Relaxed structures: ZrNi6Al

Hydrostatic pressure was applied to ZrNi6Al. The atoms and the lattice relaxed at each pressure.

ZrNi6Al (P4/mmm), relaxed in AM05 (VASP):
{"group": "P4/mmm", "cell": {"a": 3.641, "c": 7.066}, "sites": [["Al", "1b", 0, 0, 0.5], ["Ni", "1c", 0.5, 0.5, 0], ["Ni", "1d", 0.5, 0.5, 0.5], ["Ni", "4i", 0, 0.5, 0.2642], ["Zr", "1a", 0, 0, 0]]}

ZrNi6Al (P4/mmm), relaxed in TM (VASP):
{"group": "P4/mmm", "cell": {"a": 3.648, "c": 7.076}, "sites": [["Al", "1b", 0, 0, 0.5], ["Ni", "1c", 0.5, 0.5, 0], ["Ni", "1d", 0.5, 0.5, 0.5], ["Ni", "4i", 0, 0.5, 0.2654], ["Zr", "1a", 0, 0, 0]]}

ZrNi6Al (P4/mmm), relaxed in r2SCAN+SOC (our DFT code):
{"group": "P4/mmm", "cell": {"a": 3.662, "c": 7.076}, "sites": [["Al", "1b", 0, 0, 0.5], ["Ni", "1c", 0.5, 0.5, 0], ["Ni", "1d", 0.5, 0.5, 0.5], ["Ni", "4i", 0, 0.5, 0.2659], ["Zr", "1a", 0, 0, 0]]}

ZrNi6Al (P4/mmm), relaxed in HISS (our DFT code):
{"group": "P4/mmm", "cell": {"a": 3.635, "c": 7.065}, "sites": [["Al", "1b", 0, 0, 0.5], ["Ni", "1c", 0.5, 0.5, 0], ["Ni", "1d", 0.5, 0.5, 0.5], ["Ni", "4i", 0, 0.5, 0.2648], ["Zr", "1a", 0, 0, 0]]}

ZrNi6Al (P4/mmm), relaxed in LDA (CP2K):
{"group": "P4/mmm", "cell": {"a": 3.601, "c": 6.996}, "sites": [["Al", "1b", 0, 0, 0.5], ["Ni", "1c", 0.5, 0.5, 0], ["Ni", "1d", 0.5, 0.5, 0.5], ["Ni", "4i", 0, 0.5, 0.2652], ["Zr", "1a", 0, 0, 0]]}

ZrNi6Al (P4/mmm), at 4 GPa, relaxed in r2SCAN (our DFT code):
{"group": "P4/mmm", "cell": {"a": 3.639, "c": 7.026}, "sites": [["Al", "1b", 0, 0, 0.5], ["Ni", "1c", 0.5, 0.5, 0], ["Ni", "1d", 0.5, 0.5, 0.5], ["Ni", "4i", 0, 0.5, 0.2658], ["Zr", "1a", 0, 0, 0]]}

ZrNi6Al (P4/mmm), at 4 GPa, relaxed in PBEsol (our DFT code):
{"group": "P4/mmm", "cell": {"a": 3.621, "c": 7.028}, "sites": [["Al", "1b", 0, 0, 0.5], ["Ni", "1c", 0.5, 0.5, 0], ["Ni", "1d", 0.5, 0.5, 0.5], ["Ni", "4i", 0, 0.5, 0.2643], ["Zr", "1a", 0, 0, 0]]}

ZrNi6Al (P4/mmm), at 4 GPa, relaxed in AM05 (VASP):
{"group": "P4/mmm", "cell": {"a": 3.617, "c": 7.02}, "sites": [["Al", "1b", 0, 0, 0.5], ["Ni", "1c", 0.5, 0.5, 0], ["Ni", "1d", 0.5, 0.5, 0.5], ["Ni", "4i", 0, 0.5, 0.2642], ["Zr", "1a", 0, 0, 0]]}

ZrNi6Al (P4/mmm), at 4 GPa, relaxed in r2SCAN+SOC (our DFT code):
{"group": "P4/mmm", "cell": {"a": 3.638, "c": 7.03}, "sites": [["Al", "1b", 0, 0, 0.5], ["Ni", "1c", 0.5, 0.5, 0], ["Ni", "1d", 0.5, 0.5, 0.5], ["Ni", "4i", 0, 0.5, 0.2658], ["Zr", "1a", 0, 0, 0]]}

ZrNi6Al (P4/mmm), at 4 GPa, relaxed in HSE06 (our DFT code):
{"group": "P4/mmm", "cell": {"a": 3.627, "c": 7.043}, "sites": [["Al", "1b", 0, 0, 0.5], ["Ni", "1c", 0.5, 0.5, 0], ["Ni", "1d", 0.5, 0.5, 0.5], ["Ni", "4i", 0, 0.5, 0.2646], ["Zr", "1a", 0, 0, 0]]}

ZrNi6Al (P4/mmm), at 8 GPa, relaxed in r2SCAN (our DFT code):
{"group": "P4/mmm", "cell": {"a": 3.617, "c": 6.984}, "sites": [["Al", "1b", 0, 0, 0.5], ["Ni", "1c", 0.5, 0.5, 0], ["Ni", "1d", 0.5, 0.5, 0.5], ["Ni", "4i", 0, 0.5, 0.2657], ["Zr", "1a", 0, 0, 0]]}

ZrNi6Al (P4/mmm), at 8 GPa, relaxed in PBEsol (our DFT code):
{"group": "P4/mmm", "cell": {"a": 3.6, "c": 6.986}, "sites": [["Al", "1b", 0, 0, 0.5], ["Ni", "1c", 0.5, 0.5, 0], ["Ni", "1d", 0.5, 0.5, 0.5], ["Ni", "4i", 0, 0.5, 0.2643], ["Zr", "1a", 0, 0, 0]]}

ZrNi6Al (P4/mmm), at 8 GPa, relaxed in AM05 (VASP):
{"group": "P4/mmm", "cell": {"a": 3.596, "c": 6.977}, "sites": [["Al", "1b", 0, 0, 0.5], ["Ni", "1c", 0.5, 0.5, 0], ["Ni", "1d", 0.5, 0.5, 0.5], ["Ni", "4i", 0, 0.5, 0.2642], ["Zr", "1a", 0, 0, 0]]}

ZrNi6Al (P4/mmm), at 8 GPa, relaxed in r2SCAN+SOC (our DFT code):
{"group": "P4/mmm", "cell": {"a": 3.616, "c": 6.988}, "sites": [["Al", "1b", 0, 0, 0.5], ["Ni", "1c", 0.5, 0.5, 0], ["Ni", "1d", 0.5, 0.5, 0.5], ["Ni", "4i", 0, 0.5, 0.2658], ["Zr", "1a", 0, 0, 0]]}

ZrNi6Al (P4/mmm), at 8 GPa, relaxed in HSE06 (our DFT code):
{"group": "P4/mmm", "cell": {"a": 3.605, "c": 7.0}, "sites": [["Al", "1b", 0, 0, 0.5], ["Ni", "1c", 0.5, 0.5, 0], ["Ni", "1d", 0.5, 0.5, 0.5], ["Ni", "4i", 0, 0.5, 0.2646], ["Zr", "1a", 0, 0, 0]]}

ZrNi6Al (P4/mmm), at 16 GPa, relaxed in r2SCAN (our DFT code):
{"group": "P4/mmm", "cell": {"a": 3.578, "c": 6.909}, "sites": [["Al", "1b", 0, 0, 0.5], ["Ni", "1c", 0.5, 0.5, 0], ["Ni", "1d", 0.5, 0.5, 0.5], ["Ni", "4i", 0, 0.5, 0.2656], ["Zr", "1a", 0, 0, 0]]}

ZrNi6Al (P4/mmm), at 16 GPa, relaxed in PBEsol (our DFT code):
{"group": "P4/mmm", "cell": {"a": 3.561, "c": 6.912}, "sites": [["Al", "1b", 0, 0, 0.5], ["Ni", "1c", 0.5, 0.5, 0], ["Ni", "1d", 0.5, 0.5, 0.5], ["Ni", "4i", 0, 0.5, 0.2642], ["Zr", "1a", 0, 0, 0]]}

ZrNi6Al (P4/mmm), at 16 GPa, relaxed in AM05 (VASP):
{"group": "P4/mmm", "cell": {"a": 3.557, "c": 6.903}, "sites": [["Al", "1b", 0, 0, 0.5], ["Ni", "1c", 0.5, 0.5, 0], ["Ni", "1d", 0.5, 0.5, 0.5], ["Ni", "4i", 0, 0.5, 0.2642], ["Zr", "1a", 0, 0, 0]]}

ZrNi6Al (P4/mmm), at 16 GPa, relaxed in TM (VASP):
{"group": "P4/mmm", "cell": {"a": 3.566, "c": 6.913}, "sites": [["Al", "1b", 0, 0, 0.5], ["Ni", "1c", 0.5, 0.5, 0], ["Ni", "1d", 0.5, 0.5, 0.5], ["Ni", "4i", 0, 0.5, 0.2652], ["Zr", "1a", 0, 0, 0]]}

ZrNi6Al (P4/mmm), at 16 GPa, relaxed in r2SCAN+SOC (our DFT code):
{"group": "P4/mmm", "cell": {"a": 3.577, "c": 6.913}, "sites": [["Al", "1b", 0, 0, 0.5], ["Ni", "1c", 0.5, 0.5, 0], ["Ni", "1d", 0.5, 0.5, 0.5], ["Ni", "4i", 0, 0.5, 0.2656], ["Zr", "1a", 0, 0, 0]]}

ZrNi6Al (P4/mmm), at 16 GPa, relaxed in HISS (our DFT code):
{"group": "P4/mmm", "cell": {"a": 3.554, "c": 6.903}, "sites": [["Al", "1b", 0, 0, 0.5], ["Ni", "1c", 0.5, 0.5, 0], ["Ni", "1d", 0.5, 0.5, 0.5], ["Ni", "4i", 0, 0.5, 0.2649], ["Zr", "1a", 0, 0, 0]]}

ZrNi6Al (P4/mmm), at 16 GPa, relaxed in HSE06 (our DFT code):
{"group": "P4/mmm", "cell": {"a": 3.566, "c": 6.923}, "sites": [["Al", "1b", 0, 0, 0.5], ["Ni", "1c", 0.5, 0.5, 0], ["Ni", "1d", 0.5, 0.5, 0.5], ["Ni", "4i", 0, 0.5, 0.2646], ["Zr", "1a", 0, 0, 0]]}

ZrNi6Al (P4/mmm), at 16 GPa, relaxed in LDA (CP2K):
{"group": "P4/mmm", "cell": {"a": 3.527, "c": 6.849}, "sites": [["Al", "1b", 0, 0, 0.5], ["Ni", "1c", 0.5, 0.5, 0], ["Ni", "1d", 0.5, 0.5, 0.5], ["Ni", "4i", 0, 0.5, 0.265], ["Zr", "1a", 0, 0, 0]]}
